Relaxed surfaces of NbAu2 (I4/mmm)

Miller indices refer to the conventional cell with roughly a = 2.9 Å, c = 12.2 Å. A slab's termination, or an adsorbate's site, needn't be the most stable one. Unless it was free, the lattice is the bulk crystal's, which may come from another functional.

A (001) slab (6 Au and 3 Nb atoms), relaxed in r2SCAN:
9
Lattice="2.9202 0 0 0 2.9202 0 0 0 31.0637" pbc="T T F"
Au 0 0 7.461
Nb 1.46 1.46 9.418
Au 0 0 11.403
Au 1.46 1.46 13.546
Nb 0 0 15.532
Au 1.46 1.46 17.518
Au 0 0 19.661
Nb 1.46 1.46 21.645
Au 0 0 23.603
